Relaxed structures: P213 CoSi(111) on P63mc AlN(0001)A

1 cell of CoSi(111) on 4 of AlN(0001)A, with [01-1] along [11-20]; the film is strained by +0.2% and +0.2% in the plane and +0.0% along its normal. The learned potential PET-MAD placed the film on the substrate, for up to three pairs of terminations. DFT then relaxed up to 6 Å on each side of the interface, with the rest of the substrate held and the rest of the film rigid, and the same atoms of each slab alone.

The strained slab of P213 CoSi(111) alone (20 Co and 20 Si atoms), relaxed in r2SCAN+rVV10:
40
Lattice="6.2031 0 0 -3.1016 5.3721 0 0 0 25.6" pbc="T T F"
Si -0.412 0.806 6.708
Co 1.785 1.371 7.574
Co 4.205 2.43 7.575
Co 2.077 3.997 7.577
Si 3.678 0.23 8.079
Si 0.142 2.928 8.078
Si -1.955 4.641 8.08
Co -0.412 0.808 9.002
Si 2.689 2.599 9.226
Co 2.016 0.415 9.973
Co -1.285 3.108 9.973
Co 1.135 4.275 9.974
Si 4.224 1.034 10.745
Si 0.566 2.053 10.746
Si 3.279 4.711 10.745
Co 2.689 2.599 11.464
Si -0.413 4.39 11.675
Co 1.146 0.672 12.51
Co -1.075 2.226 12.511
Co 1.793 4.899 12.511
Si 3.276 1.14 13.275
Si 1.131 2.82 13.274
Si 3.66 3.837 13.275
Co -0.412 4.391 13.958
Si -0.413 0.808 14.216
Co 1.79 1.325 15.006
Co 4.242 2.456 15.005
Co 2.036 4.014 15.005
Si 3.653 0.251 15.804
Si 0.172 2.94 15.805
Si -1.962 4.607 15.804
Co -0.411 0.808 16.471
Si 2.689 2.6 16.703
Co 1.999 0.418 17.513
Co -1.281 3.093 17.513
Co 1.144 4.289 17.514
Si 4.158 1.03 18.316
Si 0.592 2.111 18.314
Si 3.314 4.66 18.318
Co 2.688 2.599 18.83

The interface (36 Al, 20 Co, 36 N and 20 Si atoms), relaxed in r2SCAN+rVV10:
112
Lattice="6.2031 0 0 -3.1016 5.3721 0 0 0 48" pbc="T T F"
N 1.55 0.866 6.724
N -0.026 3.592 6.724
N 3.122 3.594 6.721
Al -1.552 4.475 7.17
Al 0.213 1.912 7.257
Al 2.885 1.915 7.256
Al 1.548 4.227 7.256
N -0.023 1.776 9.111
N 3.123 1.777 9.11
N -1.551 4.476 9.139
N 1.55 4.501 9.11
Al 1.55 0.866 9.685
Al 4.651 0.894 9.711
Al -0.026 3.595 9.685
Al 3.126 3.595 9.685
N 1.551 0.895 11.582
N 4.652 0.895 11.582
N 0 3.581 11.582
N 3.102 3.581 11.582
Al 0 1.791 12.171
Al 3.102 1.791 12.171
Al -1.551 4.477 12.171
Al 1.551 4.477 12.171
N 0 1.791 14.068
N 3.102 1.791 14.068
N -1.551 4.477 14.068
N 1.551 4.477 14.068
Al 1.551 0.895 14.657
Al 4.652 0.895 14.657
Al 0 3.581 14.657
Al 3.102 3.581 14.657
N 1.551 0.895 16.554
N 4.652 0.895 16.554
N 0 3.581 16.554
N 3.102 3.581 16.554
Al 0 1.791 17.142
Al 3.102 1.791 17.142
Al -1.551 4.477 17.142
Al 1.551 4.477 17.142
N 0 1.791 19.04
N 3.102 1.791 19.04
N -1.551 4.477 19.04
N 1.551 4.477 19.04
Al 1.551 0.895 19.628
Al 4.652 0.895 19.628
Al 0 3.581 19.628
Al 3.102 3.581 19.628
N 1.551 0.895 21.526
N 4.652 0.895 21.526
N 0 3.581 21.526
N 3.102 3.581 21.526
Al 0 1.791 22.114
Al 3.102 1.791 22.114
Al -1.551 4.477 22.114
Al 1.551 4.477 22.114
N -0.016 1.793 24.017
N 3.108 1.775 24.017
N -1.551 4.477 24.002
N 1.561 4.489 24.018
Al 1.539 0.903 24.566
Al 0.013 3.588 24.566
Al 3.101 3.567 24.566
Al 4.652 0.895 24.684
N 1.507 0.874 26.451
N 0.003 3.63 26.452
N 3.142 3.554 26.452
N 4.652 0.895 26.643
Al -1.551 4.477 26.845
Al 3.005 1.792 27.174
Al 0.05 1.873 27.174
Al 1.597 4.392 27.173
N 1.549 2.686 28.382
Co 2.286 1.473 29.627
Co 0.132 2.654 29.628
Co 2.231 3.929 29.627
Si -0.011 0.549 30.13
Si 4.181 2.4 30.133
Si 0.481 5.107 30.129
Co -1.55 4.475 30.901
Si 1.552 2.685 31.383
Co 3.096 1.001 32.035
Co -0.678 2.189 32.037
Co 2.24 4.864 32.035
Si 0.975 0.562 32.782
Si 3.679 3.245 32.782
Si 0.003 4.246 32.781
Co 1.552 2.685 33.589
Si 4.655 0.893 33.739
Co 2.459 0.372 34.553
Co -0.904 3.055 34.553
Co 3.103 4.626 34.554
Si 0.583 1.446 35.333
Si 3.109 2.463 35.333
Si 0.965 4.144 35.332
Co 4.654 0.894 36.038
Si -1.549 4.475 36.272
Co 2.207 1.269 37.074
Co -0.001 2.824 37.075
Co 2.45 3.959 37.074
Si 0.01 0.673 37.846
Si 4.065 2.356 37.845
Si 0.582 5.027 37.845
Co -1.548 4.475 38.545
Si 1.552 2.685 38.762
Co 3.131 0.98 39.608
Co -0.714 2.172 39.608
Co 2.241 4.907 39.61
Si 0.982 0.605 40.402
Si 3.64 3.233 40.405
Si 0.039 4.221 40.401
Co 1.553 2.683 40.886
Si 4.65 0.9 41.359

The slab of P63mc AlN(0001)A alone (36 Al and 36 N atoms), relaxed in r2SCAN+rVV10:
72
Lattice="6.2031 0 0 -3.1016 5.3721 0 0 0 35.84" pbc="T T F"
N 1.55 0.866 7.124
N -0.026 3.592 7.124
N 3.122 3.594 7.121
Al -1.552 4.475 7.571
Al 0.213 1.912 7.657
Al 2.885 1.915 7.656
Al 1.548 4.227 7.656
N -0.023 1.776 9.511
N 3.123 1.777 9.51
N -1.551 4.476 9.539
N 1.55 4.501 9.51
Al 1.55 0.866 10.085
Al 4.651 0.894 10.111
Al -0.026 3.595 10.085
Al 3.126 3.595 10.085
N 1.551 0.895 11.982
N 4.652 0.895 11.982
N 0 3.581 11.982
N 3.102 3.581 11.982
Al 0 1.791 12.571
Al 3.102 1.791 12.571
Al -1.551 4.477 12.571
Al 1.551 4.477 12.571
N 0 1.791 14.468
N 3.102 1.791 14.468
N -1.551 4.477 14.468
N 1.551 4.477 14.468
Al 1.551 0.895 15.057
Al 4.652 0.895 15.057
Al 0 3.581 15.057
Al 3.102 3.581 15.057
N 1.551 0.895 16.954
N 4.652 0.895 16.954
N 0 3.581 16.954
N 3.102 3.581 16.954
Al 0 1.791 17.543
Al 3.102 1.791 17.543
Al -1.551 4.477 17.543
Al 1.551 4.477 17.543
N 0 1.791 19.44
N 3.102 1.791 19.44
N -1.551 4.477 19.44
N 1.551 4.477 19.44
Al 1.551 0.895 20.028
Al 4.652 0.895 20.028
Al 0 3.581 20.028
Al 3.102 3.581 20.028
N 1.551 0.895 21.926
N 4.652 0.895 21.926
N 0 3.581 21.926
N 3.102 3.581 21.926
Al 0 1.791 22.514
Al 3.102 1.791 22.514
Al -1.551 4.477 22.514
Al 1.551 4.477 22.514
N -0.026 1.776 24.414
N 3.127 1.776 24.414
N -1.551 4.477 24.406
N 1.551 4.507 24.414
Al 1.551 0.924 24.944
Al 0.024 3.567 24.944
Al 3.077 3.567 24.944
Al 4.652 0.895 25.182
N 1.55 0.872 26.804
N -0.021 3.593 26.804
N 3.122 3.593 26.804
Al -1.551 4.476 26.981
N 4.652 0.895 27.281
Al 0.187 1.898 27.657
Al 2.914 1.899 27.658
Al 1.551 4.26 27.657
N 1.55 2.686 28.728

The strained slab of P213 CoSi(111) alone (20 Co and 20 Si atoms), relaxed in r2SCAN+rVV10:
40
Lattice="6.2031 0 0 -3.1016 5.3721 0 0 0 25.6" pbc="T T F"
Co 2.195 1.366 6.959
Co 0.092 2.787 6.959
Co 2.373 3.897 6.96
Si 0.015 0.608 7.375
Si 4.12 2.39 7.374
Si 0.524 5.053 7.375
Co -1.548 4.474 8.22
Si 1.553 2.683 8.583
Co 3.117 0.988 9.3
Co -0.698 2.177 9.3
Co 2.239 4.887 9.3
Si 0.981 0.567 10.04
Si 3.673 3.247 10.041
Si 0.006 4.238 10.04
Co 1.553 2.683 10.809
Si 4.655 0.893 11
Co 2.459 0.375 11.818
Co -0.899 3.054 11.818
Co 3.101 4.623 11.818
Si 0.584 1.446 12.589
Si 3.11 2.462 12.588
Si 0.966 4.144 12.588
Co 4.655 0.893 13.294
Si -1.548 4.475 13.528
Co 2.208 1.268 14.33
Co 0 2.824 14.33
Co 2.451 3.959 14.33
Si 0.011 0.672 15.102
Si 4.066 2.356 15.101
Si 0.582 5.027 15.101
Co -1.547 4.474 15.8
Si 1.553 2.685 16.017
Co 3.132 0.98 16.863
Co -0.713 2.171 16.864
Co 2.242 4.906 16.865
Si 0.983 0.604 17.657
Si 3.641 3.232 17.66
Si 0.04 4.22 17.657
Co 1.554 2.683 18.141
Si 4.651 0.9 18.614

The interface (36 Al, 20 Co, 36 N and 20 Si atoms), relaxed in r2SCAN+rVV10:
112
Lattice="6.2031 0 0 -3.1016 5.3721 0 0 0 48" pbc="T T F"
N 1.55 0.866 6.728
N -0.026 3.592 6.728
N 3.122 3.594 6.725
Al -1.552 4.475 7.175
Al 0.213 1.912 7.261
Al 2.885 1.915 7.26
Al 1.548 4.227 7.26
N -0.023 1.776 9.115
N 3.123 1.777 9.114
N -1.551 4.476 9.143
N 1.55 4.501 9.114
Al 1.55 0.866 9.689
Al 4.651 0.894 9.715
Al -0.026 3.595 9.689
Al 3.126 3.595 9.689
N 1.551 0.895 11.586
N 4.652 0.895 11.586
N 0 3.581 11.586
N 3.102 3.581 11.586
Al 0 1.791 12.175
Al 3.102 1.791 12.175
Al -1.551 4.477 12.175
Al 1.551 4.477 12.175
N 0 1.791 14.072
N 3.102 1.791 14.072
N -1.551 4.477 14.072
N 1.551 4.477 14.072
Al 1.551 0.895 14.661
Al 4.652 0.895 14.661
Al 0 3.581 14.661
Al 3.102 3.581 14.661
N 1.551 0.895 16.558
N 4.652 0.895 16.558
N 0 3.581 16.558
N 3.102 3.581 16.558
Al 0 1.791 17.146
Al 3.102 1.791 17.146
Al -1.551 4.477 17.146
Al 1.551 4.477 17.146
N 0 1.791 19.044
N 3.102 1.791 19.044
N -1.551 4.477 19.044
N 1.551 4.477 19.044
Al 1.551 0.895 19.632
Al 4.652 0.895 19.632
Al 0 3.581 19.632
Al 3.102 3.581 19.632
N 1.551 0.895 21.53
N 4.652 0.895 21.53
N 0 3.581 21.53
N 3.102 3.581 21.53
Al 0 1.791 22.118
Al 3.102 1.791 22.118
Al -1.551 4.477 22.118
Al 1.551 4.477 22.118
N 0 1.791 24.008
N 3.09 1.805 24.026
N -1.558 4.46 24.026
N 1.568 4.479 24.026
Al 1.547 0.883 24.58
Al 4.643 0.905 24.579
Al 0.013 3.585 24.58
Al 3.101 3.582 24.66
N 1.528 0.858 26.46
N 4.631 0.934 26.459
N 0.043 3.582 26.459
N 3.101 3.582 26.675
Al 0 1.792 26.994
Al 3.05 1.726 27.139
Al -1.469 4.465 27.14
Al 1.52 4.555 27.139
N -0.002 1.796 28.823
Si 3.1 0.003 29.194
Co 5.386 0.58 29.954
Co 1.456 1.697 29.955
Co -0.649 3.108 29.953
Si 3.632 2.131 30.646
Si 1.572 3.85 30.645
Si -2.112 4.777 30.646
Co 3.099 0.004 31.447
Si -0.003 1.796 31.748
Co 2.206 2.321 32.467
Co -1.563 3.445 32.464
Co 2.45 4.992 32.465
Si 1.55 0.227 33.244
Si 4.066 1.235 33.244
Si 0.579 3.924 33.244
Co -0.002 1.795 33.971
Si 3.099 3.586 34.183
Co 2.437 1.422 35.01
Co -0.898 4.096 35.01
Co 1.556 5.24 35.009
Si 0.585 0.336 35.774
Si 4.643 2.017 35.773
Si 0.968 3.033 35.774
Co 3.1 3.587 36.457
Si 3.098 0.004 36.715
Co 5.301 0.521 37.505
Co 1.55 1.653 37.504
Co -0.655 3.21 37.504
Si 3.684 2.136 38.304
Si 1.549 3.804 38.303
Si -2.141 4.819 38.303
Co 3.1 0.004 38.971
Si -0.003 1.797 39.202
Co 2.23 2.289 40.012
Co -1.548 3.486 40.013
Co 2.409 4.986 40.012
Si 1.467 0.226 40.815
Si 4.103 1.307 40.813
Si 0.622 3.857 40.817
Co -0.004 1.796 41.329
